Relaxed point defects in SrGe2O5 (Cmce)

Each is one defect in a periodic cell, named by the atoms that it adds and removes. Nearby atoms may have rearranged, and its site needn't be the most stable one. Unless it was free, the lattice is the bulk crystal's, which may come from another functional.

One O vacancy (Ge24O59Sr12, charge +2), relaxed in r2SCAN:
95
Lattice="-8.1941 -4.8626 0 8.1941 -4.8626 0 0 0 13.7671" pbc="T T T"
Sr 0.003 -8.147 0.929
Sr -2.64 -3.331 1.038
O 4.142 -5.728 1.087
Sr 2.753 -3.186 1.054
O -1.262 -0.909 1.139
O -4.029 -5.736 1.224
O -1.412 -5.714 1.217
O 1.36 -0.908 1.19
O 2.667 -8.066 1.344
O -2.685 -8.043 1.273
O 1.357 -5.956 1.324
O 0.057 -3.254 1.306
Ge 5.562 -4.869 1.842
Ge -5.451 -4.897 1.927
Ge 0.015 -4.917 1.95
Ge 2.945 -6.448 2.253
Ge 0.021 -1.664 2.421
Ge -2.711 -6.517 2.451
O 0.012 -9.697 3.204
O 2.669 -4.905 3.178
O -2.683 -4.879 3.303
O -1.249 -7.265 3.392
O -1.402 -2.387 3.395
O 1.367 -2.402 3.438
O -4.059 -7.251 3.487
O 3.984 -7.265 3.481
O 5.412 -4.878 3.577
O 0.058 -4.904 3.703
O -5.477 -4.834 3.676
Ge -2.753 -1.655 4.429
Ge 2.709 -1.664 4.457
Ge -0.218 -6.448 4.627
Ge 2.713 -4.918 4.931
Ge -2.833 -4.869 5.038
Ge -0.014 -0.035 4.953
O 0.062 -8.066 5.536
O 1.371 -5.956 5.557
O 2.672 -3.255 5.574
O -2.779 -3.181 5.607
O -4.205 -5.771 5.742
O 4.139 -5.716 5.662
O -1.436 -0.872 5.656
O 1.368 -0.91 5.688
O -1.417 -5.734 5.793
Sr 5.369 -3.33 5.844
Sr -0.026 -3.186 5.825
Sr -5.467 -3.285 5.953
O -1.418 -8.818 8.056
O 1.407 -8.827 8.086
Sr -5.475 -6.454 8.099
O 2.73 -6.523 8.149
Sr 5.457 -6.461 8.076
O -4.149 -3.962 8.092
O -1.332 -3.962 8.087
O 1.291 -3.992 8.058
O 4.132 -3.953 8.064
O -0.01 -1.663 8.148
O -2.744 -6.515 8.165
Sr -0.018 -6.453 8.168
Ge -0.016 -9.702 8.748
Ge 2.723 -4.833 8.741
Ge -2.738 -4.837 8.779
Ge -2.74 -8.053 9.325
Ge 2.73 -8.061 9.343
Ge -0.01 -3.2 9.333
O 5.465 -4.849 10.122
O -5.463 -4.849 10.154
O -0.005 -4.846 10.161
O -1.362 -7.305 10.313
O 1.364 -7.295 10.323
O 1.363 -2.455 10.325
O -4.104 -2.442 10.338
O -1.368 -2.439 10.323
O 4.096 -2.438 10.321
O -0.001 -9.712 10.494
O -2.735 -4.849 10.526
O 2.735 -4.846 10.487
Ge 0 -8.061 11.305
Ge -2.725 -3.19 11.322
Ge 2.74 -3.199 11.314
Ge -5.448 -4.838 11.901
Ge 0.007 -4.832 11.907
Ge 5.468 -4.837 11.868
O -0.001 -6.523 12.499
Sr 2.746 -6.452 12.478
O -2.721 -1.652 12.483
O 2.739 -1.662 12.5
Sr 0.01 -1.59 12.548
O -1.315 -8.826 12.557
O 1.323 -8.825 12.562
Sr -2.727 -6.459 12.571
O -4.045 -3.956 12.593
O 1.44 -3.993 12.59
O 4.062 -3.959 12.559
O -1.401 -3.95 12.583

One O vacancy (Ge24O59Sr12, charge +1, atomic moments summing to 0.6 μB), loosely relaxed in r2SCAN:
95
Lattice="-8.1941 -4.8626 0 8.1941 -4.8626 0 0 0 13.7671" pbc="T T T"
Sr -0.043 -8.143 0.992
Sr -2.719 -3.29 1.082
Sr 2.713 -3.241 1.099
O -4.083 -5.773 1.217
O 1.354 -5.838 1.243
O 4.067 -5.801 1.197
O -1.458 -5.717 1.163
O -1.311 -0.877 1.161
O 1.312 -0.913 1.171
O -2.76 -8.073 1.266
O 2.652 -8.082 1.329
O 0.004 -3.222 1.274
Ge -5.495 -4.91 1.912
Ge -0.036 -4.899 1.897
Ge 5.477 -4.89 1.879
Ge -2.736 -6.525 2.431
Ge 2.781 -6.499 2.408
Ge -0.004 -1.661 2.422
O 0.024 -9.71 3.221
O 2.715 -4.855 3.235
O -1.262 -7.272 3.322
O -2.718 -4.872 3.257
O -1.412 -2.397 3.381
O 1.369 -2.391 3.434
O -4.048 -7.262 3.504
O 3.993 -7.271 3.553
O 0.014 -4.854 3.647
O 5.449 -4.871 3.623
O -5.487 -4.847 3.66
Ge -2.729 -1.662 4.449
Ge -0.049 -6.502 4.47
Ge 2.734 -1.662 4.457
Ge -2.748 -4.892 5.001
Ge 2.763 -4.9 4.986
Ge 0.028 -0.048 4.969
O 0.076 -8.084 5.553
O 1.373 -5.836 5.642
O -2.705 -3.211 5.612
O 2.724 -3.222 5.606
O -1.339 -5.807 5.681
O -4.156 -5.738 5.72
O 4.186 -5.719 5.716
O -1.386 -0.908 5.666
O 1.415 -0.919 5.706
Sr 5.448 -3.291 5.798
Sr 0.015 -3.242 5.78
Sr -5.422 -3.281 5.889
Sr 5.477 -6.453 8.049
O -1.41 -8.825 8.06
O 1.42 -8.824 8.08
Sr -5.461 -6.458 8.052
Sr 0.001 -6.452 8.075
O -4.135 -3.95 8.093
O -1.311 -3.976 8.072
O 1.313 -3.978 8.068
O 4.143 -3.948 8.073
O -2.735 -6.513 8.157
O 2.743 -6.52 8.157
O 0.003 -1.659 8.152
Ge 0.001 -9.698 8.751
Ge -2.725 -4.834 8.771
Ge 2.737 -4.832 8.754
Ge -2.735 -8.052 9.325
Ge 2.734 -8.055 9.344
Ge -0.002 -3.198 9.328
O -5.463 -4.849 10.149
O -0.004 -4.849 10.146
O 5.464 -4.849 10.129
O -1.36 -7.302 10.303
O 1.362 -7.298 10.321
O 1.362 -2.45 10.327
O -1.377 -2.444 10.307
O 4.101 -2.444 10.333
O -4.11 -2.439 10.351
O -0.002 -9.711 10.499
O -2.736 -4.849 10.518
O 2.733 -4.849 10.5
Ge -0.005 -8.054 11.304
Ge -2.731 -3.19 11.322
Ge 2.731 -3.198 11.319
Ge -5.464 -4.835 11.897
Ge -0.006 -4.831 11.892
Ge 5.456 -4.833 11.876
O -0.013 -6.519 12.49
O -2.729 -1.65 12.491
O 2.727 -1.659 12.495
O -1.327 -8.816 12.556
O 1.312 -8.82 12.566
Sr -2.747 -6.453 12.598
Sr 2.728 -6.451 12.571
O -4.052 -3.966 12.59
O 1.419 -3.982 12.581
O 4.042 -3.973 12.573
O -1.411 -3.944 12.572
Sr -0.003 -1.595 12.594

One Sr vacancy (Ge24O60Sr11, charge -2), loosely relaxed in r2SCAN:
95
Lattice="-8.1941 -4.8626 0 8.1941 -4.8626 0 0 0 13.7671" pbc="T T T"
O -4.092 -5.749 1.219
O -1.491 -5.713 1.195
O 1.492 -5.712 1.194
O 4.09 -5.748 1.216
Sr -2.738 -3.302 1.202
Sr 2.738 -3.302 1.202
O -1.347 -1.043 1.198
O 1.344 -1.04 1.197
O -0.001 -3.272 1.299
O -5.375 -3.193 1.276
O 5.375 -3.194 1.276
Ge 0 -4.985 1.838
Ge -5.551 -4.869 1.851
Ge 5.549 -4.869 1.852
Ge -2.738 -6.542 2.449
Ge 2.739 -6.542 2.449
Ge 0 -1.7 2.444
O -0.001 -0.047 3.246
O -2.754 -4.882 3.28
O 2.754 -4.881 3.28
O -1.337 -2.453 3.499
O 1.341 -2.453 3.493
O -4.079 -2.425 3.458
O 4.082 -2.425 3.462
O -1.458 -7.268 3.562
O 1.459 -7.268 3.561
O -5.495 -4.886 3.609
O 0 -4.937 3.59
O 5.495 -4.886 3.609
Ge 0.001 -6.568 4.423
Ge -2.72 -1.67 4.43
Ge 2.72 -1.671 4.43
Ge -2.72 -4.899 5.019
Ge 2.719 -4.9 5.019
Ge -0.001 -0.048 4.982
O 0 -8.09 5.612
O -2.737 -3.21 5.626
O 2.736 -3.211 5.626
O -4.152 -5.753 5.695
O 4.151 -5.755 5.695
O -1.294 -5.727 5.727
O 1.293 -5.726 5.727
Sr -5.462 -3.278 5.681
Sr 0 -3.293 5.698
Sr 5.461 -3.279 5.682
O -1.418 -0.895 5.705
O 1.416 -0.898 5.703
O -1.418 -8.808 8.045
O 1.419 -8.811 8.044
Sr -5.463 -6.451 7.995
Sr 0.001 -6.435 8.012
Sr 5.462 -6.449 7.994
O -2.738 -6.491 8.148
O 2.739 -6.491 8.148
O -4.137 -3.937 8.054
O -1.32 -3.941 8.063
O 1.319 -3.942 8.063
O 4.137 -3.939 8.054
O -0.001 -1.631 8.14
Ge 0 -9.668 8.74
Ge -2.732 -4.808 8.762
Ge 2.731 -4.808 8.763
Ge -2.731 -8.039 9.313
Ge 2.73 -8.039 9.312
Ge -0.001 -3.16 9.319
O -5.44 -4.855 10.087
O 5.442 -4.856 10.087
O 0.001 -4.824 10.11
O -1.349 -7.311 10.285
O 1.346 -7.311 10.281
O -4.095 -2.454 10.311
O 4.093 -2.453 10.309
O -1.382 -2.434 10.3
O 1.382 -2.434 10.298
O 0.001 -9.712 10.48
O -2.719 -4.852 10.508
O 2.721 -4.852 10.508
Ge -0.001 -8.062 11.329
Ge -2.728 -3.192 11.326
Ge 2.728 -3.191 11.326
Ge -5.432 -4.846 11.837
Ge 5.432 -4.847 11.837
Ge 0 -4.805 11.858
O 0 -6.487 12.443
O -1.348 -8.846 12.512
O 1.349 -8.842 12.51
O -2.755 -1.652 12.472
O 2.753 -1.652 12.472
O -4.038 -3.975 12.559
O 4.039 -3.971 12.558
O -1.404 -3.937 12.563
O 1.405 -3.938 12.563
Sr -2.658 -6.529 12.782
Sr 2.659 -6.528 12.782
Sr 0 -1.474 12.767

One Ge vacancy (Ge23O60Sr12, charge -4), loosely relaxed in r2SCAN:
95
Lattice="-8.1941 -4.8626 0 8.1941 -4.8626 0 0 0 13.7671" pbc="T T T"
Sr -0.002 -8.115 1.026
O -1.441 -5.718 1.146
Sr -2.725 -3.263 1.061
Sr 2.714 -3.266 1.059
O -4.093 -5.808 1.203
O 4.077 -5.792 1.195
O 1.423 -5.732 1.157
O -1.304 -0.856 1.169
O 1.288 -0.84 1.16
O -5.398 -3.206 1.277
O -0.002 -3.2 1.258
O 5.394 -3.205 1.275
Ge -5.48 -4.886 1.88
Ge -0.008 -4.891 1.855
Ge 5.469 -4.885 1.88
Ge -2.746 -6.534 2.431
Ge 2.746 -6.533 2.432
Ge 0.001 -1.65 2.428
O -2.737 -4.859 3.211
O 2.741 -4.859 3.212
O -1.308 -7.271 3.296
O 1.335 -7.277 3.331
O 1.425 -2.389 3.333
O 0.003 -0.014 3.264
O -1.396 -2.394 3.366
O -4.057 -7.248 3.512
O 4.086 -7.248 3.48
O -5.466 -4.851 3.62
O 0.003 -4.868 3.601
O 5.474 -4.851 3.62
Ge 0 -6.552 4.389
Ge -2.712 -1.644 4.444
Ge 2.715 -1.644 4.444
Ge -2.748 -4.884 4.964
Ge 2.737 -4.883 4.964
Ge -0.006 -0.024 5.019
O -0.006 -8.059 5.562
O -1.36 -5.822 5.602
O 1.346 -5.811 5.612
O -2.682 -3.208 5.569
O 2.674 -3.207 5.57
O -4.181 -5.682 5.685
O 4.168 -5.692 5.675
O -1.408 -0.917 5.667
O 1.394 -0.928 5.658
Sr -0.007 -3.353 5.961
Sr -5.362 -3.189 5.958
Sr 5.355 -3.194 5.971
O -1.67 -8.671 7.961
O 1.672 -8.663 7.955
O -1.254 -4.247 8.038
O 1.251 -4.242 8.036
O -0.007 -1.991 7.991
Sr -0.002 -6.83 8.135
O -3.954 -3.767 8.14
O 3.96 -3.776 8.146
O -2.971 -6.47 8.186
O 2.976 -6.464 8.183
Sr -5.898 -6.181 8.19
Sr 5.88 -6.189 8.193
Ge -2.726 -4.846 8.787
Ge 2.72 -4.842 8.789
Ge -0.003 -3.3 9.225
Ge -2.767 -8.037 9.279
Ge 2.771 -8.031 9.273
O 0.003 -4.892 10.166
O -5.377 -4.82 10.169
O 5.404 -4.824 10.181
O -1.37 -7.319 10.311
O 1.378 -7.312 10.309
O -1.395 -2.542 10.266
O 1.398 -2.544 10.255
O -4.01 -7.331 10.515
O 4.016 -7.324 10.508
O -2.704 -4.875 10.545
O 2.715 -4.873 10.547
O 0.043 -0.112 10.761
Ge 0.005 -8.161 11.219
Ge -2.738 -3.215 11.326
Ge 2.73 -3.211 11.325
Ge -0.005 -4.851 11.892
Ge -5.491 -4.808 11.903
Ge 5.468 -4.81 11.917
Sr -2.723 -6.457 12.525
O -0.005 -6.527 12.489
Sr 2.716 -6.459 12.524
O -2.68 -1.652 12.514
Sr -0.009 -1.622 12.521
O 2.663 -1.649 12.506
O -4.002 -4.053 12.634
O 3.989 -4.044 12.644
O -1.398 -3.949 12.596
O 1.389 -3.949 12.594
O -1.417 -8.716 12.664
O 1.423 -8.69 12.671

One Ge vacancy (Ge23O60Sr12, charge -3, atomic moments summing to 0.8 μB), loosely relaxed in r2SCAN:
95
Lattice="-8.1941 -4.8626 0 8.1941 -4.8626 0 0 0 13.7671" pbc="T T T"
Sr -0.001 -8.129 1.089
O -1.44 -5.718 1.143
Sr -2.724 -3.264 1.114
Sr 2.714 -3.27 1.102
O 1.285 -0.839 1.146
O -4.092 -5.815 1.202
O 4.066 -5.789 1.184
O 1.414 -5.744 1.16
O -1.308 -0.865 1.161
O -2.766 -8.074 1.254
O 2.76 -8.075 1.255
O -0.001 -3.203 1.255
Ge -5.481 -4.894 1.877
Ge -0.01 -4.893 1.861
Ge 5.465 -4.892 1.873
Ge -2.739 -6.538 2.431
Ge 2.744 -6.539 2.43
Ge 0.004 -1.655 2.425
O -2.729 -4.867 3.214
O 2.741 -4.867 3.214
O -1.298 -7.271 3.294
O 1.441 -2.39 3.314
O 0.006 -0.016 3.255
O 1.347 -7.28 3.352
O 4.103 -7.262 3.445
O -1.387 -2.4 3.369
O -4.05 -7.259 3.505
O -5.459 -4.853 3.616
O 0.009 -4.867 3.606
O 5.476 -4.855 3.612
Ge 0.003 -6.549 4.396
Ge -2.713 -1.65 4.436
Ge 2.721 -1.648 4.438
Ge -2.748 -4.889 4.967
Ge 2.731 -4.886 4.966
Ge -0.008 -0.026 5.011
O -0.007 -8.063 5.561
O -1.358 -5.822 5.611
O 1.338 -5.803 5.627
O -2.69 -3.211 5.569
O 2.678 -3.209 5.569
O 1.39 -0.936 5.647
O -4.182 -5.691 5.683
O 4.162 -5.709 5.664
O -1.412 -0.916 5.662
Sr -5.371 -3.199 5.939
Sr -0.009 -3.345 5.958
Sr 5.359 -3.206 5.951
O -1.654 -8.665 7.962
O 1.654 -8.66 7.955
O -0.005 -1.972 8.01
Sr -0.004 -6.816 8.073
Sr -5.876 -6.185 8.136
Sr 5.864 -6.191 8.141
O -1.266 -4.216 8.064
O 1.262 -4.213 8.064
O -2.968 -6.469 8.195
O 2.972 -6.467 8.194
O -3.987 -3.803 8.162
O 3.986 -3.808 8.161
Ge -2.728 -4.847 8.803
Ge 2.723 -4.846 8.802
Ge -0.002 -3.282 9.237
Ge -2.757 -8.035 9.269
Ge 2.756 -8.032 9.266
O -0.001 -4.87 10.185
O -5.538 -4.829 10.19
O 5.534 -4.831 10.191
O -1.369 -7.291 10.308
O 1.367 -7.286 10.302
O -1.386 -2.506 10.297
O 1.386 -2.509 10.291
O -3.984 -7.352 10.535
O 3.981 -7.354 10.539
O 0.014 -0.033 10.502
O -2.76 -4.865 10.565
O 2.76 -4.866 10.565
Ge 0.002 -8.062 11.233
Ge -2.734 -3.199 11.336
Ge 2.731 -3.199 11.333
Ge -5.428 -4.818 11.924
Ge -0.003 -4.827 11.909
Ge 5.426 -4.82 11.925
O -0.002 -6.516 12.505
O -2.695 -1.653 12.524
O 2.686 -1.652 12.52
Sr -0.003 -1.601 12.55
O -1.333 -8.811 12.572
O 1.339 -8.796 12.571
Sr -2.707 -6.464 12.568
Sr 2.704 -6.463 12.568
O -1.402 -3.936 12.604
O 1.401 -3.942 12.605
O -3.999 -4.039 12.674
O 4.001 -4.03 12.669

One interstitial O atom (Ge24O61Sr12, charge -2), loosely relaxed in r2SCAN:
97
Lattice="-8.1941 -4.8626 0 8.1941 -4.8626 0 0 0 13.7671" pbc="T T T"
Sr 2.812 -3.227 0.933
Sr -0.045 -8.211 1.149
Sr -2.566 -3.455 1.059
O -1.257 -0.963 1.124
O -3.999 -5.76 1.168
O 1.532 -5.778 1.17
O 1.349 -1.061 1.227
O 2.537 -8.215 1.327
O -1.305 -5.84 1.29
O 0.048 -3.295 1.303
O -2.609 -8.06 1.391
O 4.216 -6.492 1.575
Ge 5.36 -5.049 1.629
Ge -5.463 -5.001 1.894
Ge 0.132 -4.964 1.93
Ge -0.062 -1.727 2.432
Ge 2.691 -6.699 2.54
Ge -2.746 -6.608 2.507
O 2.663 -4.946 3.222
O -0.053 -0.046 3.225
O 1.128 -7.294 3.317
O -2.805 -4.913 3.269
O -1.507 -2.479 3.348
O 3.934 -2.439 3.325
O 5.379 -4.959 3.447
O -5.537 -4.921 3.641
O 1.192 -2.431 3.597
O -1.543 -7.271 3.722
O -0.048 -4.89 3.671
O 3.778 -7.336 3.894
Ge -2.809 -1.669 4.379
Ge 2.676 -1.71 4.432
Ge -0.045 -6.537 4.502
Ge -2.714 -4.897 5.018
Ge 2.763 -4.926 4.968
Ge 0.01 -0.037 4.966
O 0.015 -8.1 5.644
O -2.695 -3.215 5.632
O 2.714 -3.237 5.599
O -1.403 -0.918 5.619
O -4.115 -5.824 5.672
O 1.377 -5.841 5.675
O 4.233 -5.621 5.723
Sr -0.023 -3.275 5.731
O 1.423 -0.869 5.715
O -1.273 -5.691 5.766
Sr 5.463 -3.313 5.801
Sr -5.477 -3.314 5.888
Sr -5.477 -6.414 7.875
O 1.424 -8.861 8.049
Sr -0.023 -6.453 8.031
Sr 5.465 -6.412 7.96
O 4.233 -4.104 8.04
O -1.272 -4.037 7.996
O -1.403 -8.81 8.144
O -2.695 -6.512 8.132
O -4.114 -3.902 8.093
O 1.377 -3.886 8.088
O 0.017 -1.627 8.12
O 2.715 -6.491 8.165
Ge -2.714 -4.83 8.745
Ge 0.011 -9.69 8.798
Ge 2.763 -4.8 8.795
Ge 2.676 -8.018 9.332
Ge -0.045 -3.19 9.262
Ge -2.808 -8.056 9.384
O 3.779 -2.39 9.869
O -1.544 -2.456 10.038
O -5.536 -4.807 10.124
O -0.047 -4.838 10.092
O 1.191 -7.297 10.165
O 5.38 -4.767 10.315
O 3.931 -7.289 10.443
O -1.507 -7.248 10.415
O 1.126 -2.436 10.45
O -0.054 -9.682 10.54
O -2.804 -4.814 10.495
O 2.665 -4.78 10.541
Ge 2.692 -3.027 11.223
Ge -0.061 -8 11.331
Ge -2.745 -3.119 11.255
Ge 0.134 -4.763 11.833
Ge -5.462 -4.726 11.871
Ge 5.361 -4.677 12.133
O 4.218 -3.234 12.188
O -2.608 -1.665 12.371
O 2.537 -1.513 12.436
O 1.349 -8.668 12.536
O 0.049 -6.432 12.459
O -1.303 -3.885 12.471
O -1.257 -8.761 12.639
O -3.997 -3.969 12.597
O 1.536 -3.955 12.594
Sr -0.045 -1.517 12.617
Sr -2.562 -6.273 12.705
Sr 2.811 -6.498 12.829
O 4.514 -4.863 13.765

One interstitial O atom (Ge24O61Sr12, charge -1, atomic moments summing to 0.9 μB), loosely relaxed in r2SCAN:
97
Lattice="-8.1941 -4.8626 0 8.1941 -4.8626 0 0 0 13.7671" pbc="T T T"
O 4.399 -4.864 -0.001
Sr 2.732 -3.223 1.047
Sr -0.021 -8.181 1.139
Sr -2.616 -3.417 1.074
O -1.271 -0.907 1.13
O -4.013 -5.752 1.175
O 1.506 -5.759 1.173
O 1.34 -1.008 1.22
O 2.611 -8.166 1.313
O -1.334 -5.821 1.265
O 0.025 -3.26 1.288
O -2.635 -8.04 1.359
O 4.219 -6.339 1.497
Ge 5.408 -4.963 1.716
Ge -5.462 -4.963 1.895
Ge 0.089 -4.937 1.91
Ge -0.06 -1.698 2.435
Ge 2.684 -6.653 2.516
Ge -2.751 -6.574 2.496
O 2.685 -4.926 3.225
O 8.143 -4.891 3.235
O 1.171 -7.296 3.337
O -2.793 -4.893 3.268
O -1.5 -2.449 3.338
O 3.955 -2.428 3.341
O 5.395 -4.919 3.508
O -5.53 -4.903 3.641
O 1.221 -2.424 3.557
O -1.517 -7.267 3.663
O -0.036 -4.881 3.654
O 3.852 -7.336 3.773
Ge -2.792 -1.665 4.399
Ge 2.681 -1.694 4.437
Ge -0.042 -6.531 4.485
Ge -2.717 -4.892 5.018
Ge 2.755 -4.912 4.975
Ge 0.009 -0.03 4.979
O 0.009 -8.087 5.637
O -2.702 -3.206 5.623
O 2.715 -3.227 5.598
O -1.403 -0.918 5.632
O -4.119 -5.812 5.673
O 1.367 -5.825 5.668
O -1.279 -5.697 5.75
O 4.205 -5.663 5.718
Sr -0.015 -3.268 5.745
O 1.422 -0.873 5.713
Sr -5.466 -3.293 5.842
Sr 5.462 -3.303 5.779
Sr -5.465 -6.434 7.923
Sr -0.015 -6.459 8.021
Sr 5.462 -6.424 7.985
O 4.206 -4.066 8.044
O -1.278 -4.031 8.012
O 1.423 -8.855 8.05
O -1.402 -8.809 8.129
O -2.701 -6.52 8.139
O -4.119 -3.915 8.09
O 1.367 -3.9 8.095
O 0.011 -1.639 8.127
O 2.716 -6.5 8.165
Ge -2.717 -4.835 8.747
Ge 0.01 -9.697 8.786
Ge 2.755 -4.815 8.79
Ge 2.682 -8.033 9.327
Ge -0.042 -3.195 9.28
Ge -2.79 -8.062 9.363
O 3.851 -2.393 9.988
O -5.53 -4.824 10.123
O -0.036 -4.846 10.108
O -1.519 -2.46 10.096
O 1.221 -7.302 10.205
O 5.395 -4.808 10.252
O -1.501 -7.278 10.426
O 3.954 -7.299 10.425
O 1.167 -2.431 10.432
O -2.792 -4.834 10.496
O 2.686 -4.802 10.539
O 8.143 -4.837 10.53
Ge 2.684 -3.074 11.247
Ge -0.059 -8.029 11.327
Ge -2.751 -3.153 11.266
Ge -5.461 -4.763 11.868
Ge 0.089 -4.79 11.852
Ge 5.41 -4.765 12.043
O 4.219 -3.39 12.265
O -2.635 -1.686 12.403
O 1.339 -8.721 12.545
O 0.025 -6.466 12.475
O -1.334 -3.904 12.498
O 2.615 -1.561 12.451
O -1.272 -8.818 12.633
O -4.012 -3.976 12.59
O 1.507 -3.972 12.592
Sr -0.021 -1.546 12.625
Sr 2.732 -6.505 12.714
Sr -2.615 -6.311 12.688

One interstitial Sr atom (Ge24O60Sr13, charge +2), loosely relaxed in r2SCAN:
97
Lattice="-8.1941 -4.8626 0 8.1941 -4.8626 0 0 0 13.7671" pbc="T T T"
Sr 2.405 -3.257 0.499
Sr 0.123 -8.173 0.941
O -1.369 -5.547 0.94
Sr -2.676 -3.281 0.964
O -1.232 -1.12 1.149
O 1.385 -0.911 1.123
O 4.033 -5.449 1.182
O -2.481 -8.076 1.335
O -4.073 -6.041 1.347
O 1.459 -5.871 1.333
O -5.407 -3.294 1.319
O 0.107 -3.306 1.425
Ge 5.652 -4.983 1.767
Ge -5.42 -4.979 1.938
Ge 0.018 -5.023 2.069
Ge -2.387 -6.321 2.298
Ge 0.132 -1.701 2.421
Ge 2.757 -6.676 2.543
O -0.722 -6.868 2.9
Sr 3.762 -3.355 2.898
O -8.034 -4.831 3.132
O -2.401 -4.636 3.067
O -3.794 -2.362 3.135
O 1.703 -2.286 3.326
O 2.718 -5.145 3.518
O 5.589 -4.857 3.563
O -5.208 -4.866 3.686
O 1.623 -7.363 3.798
O 0.259 -4.776 3.812
O -1.014 -2.178 3.774
O -3.166 -6.77 3.948
Ge 0.092 -6.517 4.524
Ge -2.722 -1.71 4.46
Ge -5.645 -6.317 4.731
Ge -2.839 -5.055 4.783
Ge 7.936 -4.937 4.846
Ge 2.63 -5.021 5.249
O -0.233 -8.12 5.483
O -2.816 -3.333 5.469
O 2.838 -3.237 5.517
O -1.374 -5.783 5.601
O 4.085 -5.923 5.717
O 1.143 -0.9 5.696
O 6.578 -5.664 5.778
O -4.317 -5.664 5.859
Sr -0.198 -3.354 5.853
Sr -5.483 -3.317 5.934
Sr -2.729 -8.083 6.049
O 1.222 -5.823 5.958
O 1.389 -8.882 8.042
Sr 5.402 -6.469 8.028
O -1.373 -3.994 8.033
O 4.106 -4.016 8.049
O -1.432 -8.777 8.12
Sr -0.065 -6.476 8.07
O -4.169 -3.913 8.126
O 1.293 -3.931 8.052
O -0.083 -1.672 8.122
Sr 2.672 -1.603 8.123
O -2.768 -6.533 8.158
O 2.699 -6.547 8.158
Ge 2.675 -4.86 8.724
Ge 8.156 -4.856 8.725
Ge -2.779 -4.846 8.746
Ge 2.661 -8.068 9.333
Ge -0.089 -3.21 9.275
Ge 5.405 -3.215 9.333
O -5.541 -4.867 10.127
O -0.087 -4.879 10.064
O 5.377 -4.878 10.118
O 1.226 -7.322 10.224
O -1.484 -2.459 10.247
O 3.98 -2.437 10.205
O 1.25 -2.448 10.294
O -1.511 -7.327 10.424
O 3.942 -7.334 10.443
O -2.805 -4.875 10.495
O 2.656 -4.88 10.466
O 8.119 -4.869 10.472
Ge 2.659 -3.207 11.19
Ge -0.066 -8.083 11.287
Ge -2.806 -3.22 11.297
Ge -0.108 -4.894 11.805
Ge 5.403 -4.857 11.861
Ge -5.493 -4.846 11.866
O 1.32 -4.038 12.44
O 2.641 -1.685 12.411
Sr -0.108 -1.592 12.412
O 1.303 -8.797 12.514
O -0.042 -6.552 12.461
O -1.441 -3.92 12.493
O 4.002 -3.917 12.472
O -2.81 -1.672 12.488
O -1.348 -8.923 12.573
Sr -2.762 -6.494 12.587
Sr 2.69 -6.479 12.583
O -4.064 -4.069 12.609

One interstitial Sr atom (Ge24O60Sr13, charge +1, atomic moments summing to 0.8 μB), loosely relaxed in r2SCAN:
97
Lattice="-8.1941 -4.8626 0 8.1941 -4.8626 0 0 0 13.7671" pbc="T T T"
Sr 2.459 -3.176 0.518
O -1.404 -5.603 0.91
Sr 0.114 -8.124 0.96
Sr -2.753 -3.339 0.977
O 1.289 -0.862 0.959
O -1.333 -1.152 1.141
O -4.132 -6 1.325
O 3.964 -5.464 1.258
O -2.591 -8.106 1.362
O 1.454 -5.827 1.411
O -5.446 -3.323 1.365
O 0.091 -3.32 1.408
Ge 5.595 -5.003 1.827
Ge -5.543 -5.042 1.999
Ge -0.054 -5.036 2.096
Ge -2.476 -6.371 2.268
Ge 0.11 -1.672 2.307
Ge 2.755 -6.702 2.615
O -0.788 -6.86 2.895
O -8.031 -4.799 3.018
O -2.333 -4.671 3.037
Sr 3.596 -3.509 3.016
O -3.727 -2.37 3.12
O 1.851 -1.979 3.071
O 5.6 -4.869 3.621
O 1.55 -7.464 3.727
O -5.115 -4.757 3.711
O 2.78 -5.327 3.828
O 0.293 -4.797 3.822
O -0.885 -2.08 3.799
O -3.279 -6.765 3.899
Ge 0.096 -6.579 4.51
Ge -2.712 -1.75 4.516
Ge -5.533 -6.243 4.707
Ge 7.927 -5.018 4.746
Ge -2.794 -5.061 4.761
O -0.302 -8.205 5.4
O -2.648 -3.378 5.447
O 2.826 -3.076 5.399
O -1.381 -5.858 5.576
Ge 2.683 -5.102 5.591
O 1.185 -0.861 5.61
O 4.169 -6.15 5.81
O 6.62 -5.713 5.793
Sr -0.103 -3.373 5.831
O -4.234 -5.578 5.883
Sr -5.527 -3.359 5.912
Sr -2.707 -8.084 5.997
O 1.164 -6.065 5.98
O 1.403 -8.885 8.031
Sr 5.437 -6.474 7.997
O -1.351 -3.996 8.028
O 4.136 -3.99 8.036
O -1.416 -8.753 8.128
Sr -0.079 -6.474 8.067
Sr -5.511 -6.448 8.052
O -4.15 -3.876 8.142
O 1.295 -3.902 8.061
O -0.06 -1.657 8.13
O -2.756 -6.517 8.161
O 2.716 -6.536 8.176
Ge -0.025 -9.703 8.726
Ge -2.769 -4.831 8.742
Ge 2.693 -4.837 8.691
Ge -2.79 -8.064 9.325
Ge 2.664 -8.051 9.334
Ge -0.093 -3.195 9.277
O -5.554 -4.86 10.115
O -0.101 -4.863 10.074
O 5.372 -4.869 10.113
O 1.192 -7.316 10.178
O -1.518 -2.449 10.217
O 3.958 -2.425 10.171
O 1.215 -2.44 10.335
O 2.648 -4.861 10.44
O -1.535 -7.322 10.451
O 3.898 -7.332 10.501
O -2.815 -4.86 10.494
O 8.109 -4.856 10.477
Ge 2.655 -3.197 11.177
Ge -0.062 -8.063 11.287
Ge -2.809 -3.203 11.301
Ge -0.089 -4.866 11.814
Ge -5.484 -4.82 11.856
Ge 5.417 -4.838 11.856
O 2.66 -1.668 12.383
Sr -0.108 -1.565 12.449
O 1.326 -8.744 12.489
O -0.028 -6.53 12.452
O 5.384 -6.515 12.485
O 1.352 -4.039 12.458
O -1.424 -3.884 12.485
O 4.014 -3.901 12.464
O -1.337 -8.907 12.581
Sr -2.758 -6.469 12.584
O -4.047 -4.072 12.612
Sr 2.696 -6.449 12.66
